Relaxed surfaces of Ni2GeAl5 (P21/m)

Miller indices refer to the conventional cell with roughly a = 6.6 Å, b = 7.3 Å, c = 4.8 Å, beta = 90.3°. A slab's termination, or an adsorbate's site, needn't be the most stable one. Unless it was free, the lattice is the bulk crystal's, which may come from another functional.

A (100) slab (20 Al, 4 Ge and 8 Ni atoms), relaxed in r2SCAN:
32
Lattice="4.8632 0 0 0 7.3958 0 0 0 26.6128" pbc="T T F"
Ge 2.7 1.849 7.045
Ni 0.21 1.849 7.753
Al 4.021 4.005 8.038
Al 4.021 7.089 8.038
Al 1.607 0.364 9.031
Al 1.607 3.334 9.031
Ni 2.662 5.547 9.221
Al 0.331 5.547 10.041
Al 4.404 1.849 10.098
Ni 2.114 1.849 11.038
Al 3.113 4.089 11.121
Al 3.113 7.004 11.121
Al 0.667 0.35 12.218
Al 0.667 3.348 12.218
Ni 4.514 5.547 12.45
Ge 2.008 5.547 13.152
Ge 2.69 1.849 13.46
Ni 0.184 1.849 14.163
Al 4.03 4.048 14.395
Al 4.03 7.046 14.395
Al 1.585 0.391 15.492
Al 1.585 3.306 15.492
Ni 2.583 5.547 15.575
Al 0.293 5.547 16.515
Al 4.367 1.849 16.572
Ni 2.035 1.849 17.391
Al 3.091 4.062 17.582
Al 3.091 7.032 17.582
Al 0.677 0.307 18.575
Al 0.677 3.391 18.575
Ni 4.488 5.547 18.86
Ge 1.997 5.547 19.568

A (101) slab (30 Al, 6 Ge and 12 Ni atoms), relaxed in r2SCAN:
48
Lattice="7.3958 0 0 0 8.0887 0 0 0 24.9865" pbc="T T F"
Ge 5.547 1.545 6.994
Al 1.849 5.826 7.323
Al 4.122 7.445 7.578
Al 6.971 7.445 7.578
Ni 1.849 3.659 8.147
Al 4.099 4.356 8.293
Al 6.995 4.356 8.293
Ni 1.849 7.908 8.424
Al 0.397 1.758 8.547
Al 3.301 1.758 8.547
Ni 5.547 6.131 9.058
Ni 5.547 2.522 9.309
Al 0.4 6.537 9.906
Al 3.298 6.537 9.906
Al 5.547 0.193 10.183
Ge 1.849 4.277 10.338
Al 1.849 0.624 10.812
Ge 5.547 4.519 10.852
Al 4.092 2.244 11.253
Al 7.002 2.244 11.253
Ni 1.849 6.43 11.825
Ni 1.849 2.667 12.152
Al 4.06 7.233 12.449
Al 7.034 7.233 12.449
Al 0.362 4.562 12.537
Al 3.336 4.562 12.537
Ni 5.547 1.04 12.834
Ni 5.547 5.366 13.162
Al 0.394 1.462 13.733
Al 3.304 1.462 13.733
Ge 1.849 7.276 14.135
Al 5.547 3.082 14.174
Ge 5.547 7.518 14.648
Al 1.849 3.514 14.803
Al 4.098 5.259 15.081
Al 6.996 5.259 15.081
Ni 1.849 1.185 15.677
Ni 1.849 5.665 15.929
Al 4.095 1.949 16.44
Al 6.999 1.949 16.44
Ni 5.547 3.888 16.563
Al 0.401 7.44 16.693
Al 3.297 7.44 16.693
Ni 5.547 0.048 16.84
Al 0.425 4.35 17.408
Al 3.273 4.35 17.408
Al 5.547 5.97 17.664
Ge 1.849 2.162 17.992

A (011) slab (30 Al, 6 Ge and 12 Ni atoms), relaxed in r2SCAN:
48
Lattice="6.4322 0 0 0.0313 8.8514 0 0 0 24.7809" pbc="T T F"
Ge 6.255 6.377 6.998
Al 3.222 2.098 7.064
Al 4.071 4.78 7.115
Al 5.554 0.227 7.208
Ni 0.917 1.738 7.655
Al 1.143 4.063 7.679
Ni 2.16 6.158 7.706
Al 2.116 8.562 7.767
Al 5.319 2.784 8.56
Al 4.205 7.134 8.63
Ni 4.104 0.689 9.191
Ni 5.548 5.148 9.195
Al 2.161 2.142 9.585
Al 0.975 6.711 9.59
Ge 0.047 0.463 9.707
Al 3.145 4.803 9.67
Al 3.16 8.355 11.045
Al 4.269 2.122 11.143
Ge 6.322 3.916 11.084
Al 5.248 6.513 11.163
Ni 2.275 3.568 11.573
Ni 0.797 7.965 11.641
Al 1.045 1.527 12
Al 2.123 5.987 12.017
Al 5.262 0.145 12.781
Al 4.215 4.536 12.764
Ni 5.542 2.558 13.14
Ni 4.063 6.955 13.208
Al 1.09 4.01 13.618
Al 2.069 8.401 13.638
Al 3.178 2.168 13.736
Ge 6.449 6.607 13.697
Ge 6.26 1.209 15.074
Al 3.193 5.72 15.111
Al 5.364 3.812 15.191
Al 4.178 8.381 15.196
Ni 2.203 0.983 15.59
Ni 0.79 5.375 15.586
Al 2.133 3.389 16.151
Al 1.019 7.739 16.221
Al 4.222 1.961 17.014
Ni 4.178 4.365 17.075
Al 5.196 6.46 17.102
Ni 5.421 8.785 17.126
Al 0.753 1.444 17.573
Al 2.267 5.743 17.666
Al 3.116 8.425 17.717
Ge 0.084 4.146 17.783

A (010) slab (20 Al, 4 Ge and 8 Ni atoms), relaxed in r2SCAN:
32
Lattice="4.8632 0 0 -0.0414 6.432 0 0 0 28.0422" pbc="T T F"
Ge 1.136 0.807 7.085
Al 3.574 0.765 7.235
Al 2.097 4.955 7.987
Al 0.105 3.053 8.184
Ni 2.507 2.496 8.481
Ni 4.587 5.473 8.503
Al 3.952 0.991 9.896
Al 3.334 4.138 10.107
Al 1.525 2.246 10.646
Al 0.81 5.343 10.632
Ge 2.763 0.123 12.104
Ni 0.245 0.848 12.135
Ni 2.196 4.142 12.237
Al 4.487 3.243 12.303
Al 1.729 2.137 13.558
Al 0.707 5.379 13.674
Al 4.115 1.053 14.368
Al 3.093 4.295 14.484
Al 0.335 3.189 15.739
Ni 2.626 2.29 15.805
Ni 4.577 5.584 15.907
Ge 2.059 6.309 15.938
Al 4.012 1.089 17.41
Al 3.297 4.186 17.396
Al 1.488 2.294 17.935
Al 0.869 5.441 18.146
Ni 0.235 0.959 19.539
Ni 2.315 3.936 19.561
Al 4.716 3.379 19.859
Al 2.725 1.477 20.055
Al 1.248 5.667 20.807
Ge 3.686 5.625 20.958

A (10-1) slab (30 Al, 6 Ge and 12 Ni atoms), relaxed in r2SCAN:
48
Lattice="7.3958 0 0 0 8.0387 0 0 0 25.2191" pbc="T T F"
Ge 5.547 1.24 7.189
Al 1.849 5.872 7.44
Al 0.247 7.907 7.503
Al 3.451 7.907 7.503
Ni 5.547 3.336 8.183
Al 0.418 2.727 8.576
Al 3.28 2.727 8.576
Al 4.166 5.276 8.625
Al 6.928 5.276 8.625
Ni 5.547 7.258 8.639
Ni 1.849 0.839 9.056
Ni 1.849 4.595 9.426
Al 4.041 0.51 10.04
Al 7.053 0.51 10.04
Al 5.547 2.838 10.401
Ge 1.849 6.864 10.427
Al 1.849 2.384 10.946
Ge 5.547 6.303 10.865
Al 0.33 4.726 11.31
Al 3.368 4.726 11.31
Ni 5.547 0.491 11.914
Ni 5.547 4.32 12.349
Al 4.099 2.382 12.622
Al 6.995 2.382 12.622
Al 0.401 7.861 12.598
Al 3.297 7.861 12.598
Ni 1.849 5.923 12.87
Ni 1.849 1.713 13.305
Al 4.028 5.517 13.909
Al 7.066 5.517 13.909
Al 5.547 7.859 14.273
Ge 1.849 3.94 14.354
Ge 5.547 3.379 14.793
Al 1.849 7.406 14.818
Al 0.343 1.694 15.179
Al 3.355 1.694 15.179
Ni 5.547 5.648 15.794
Ni 5.547 1.365 16.163
Ni 1.849 2.986 16.58
Al 0.468 4.967 16.594
Al 3.23 4.967 16.594
Al 4.116 7.516 16.643
Al 6.978 7.516 16.643
Ni 1.849 6.907 17.036
Al 3.945 2.336 17.716
Al 7.149 2.336 17.716
Al 5.547 4.371 17.779
Ge 1.849 0.964 18.03
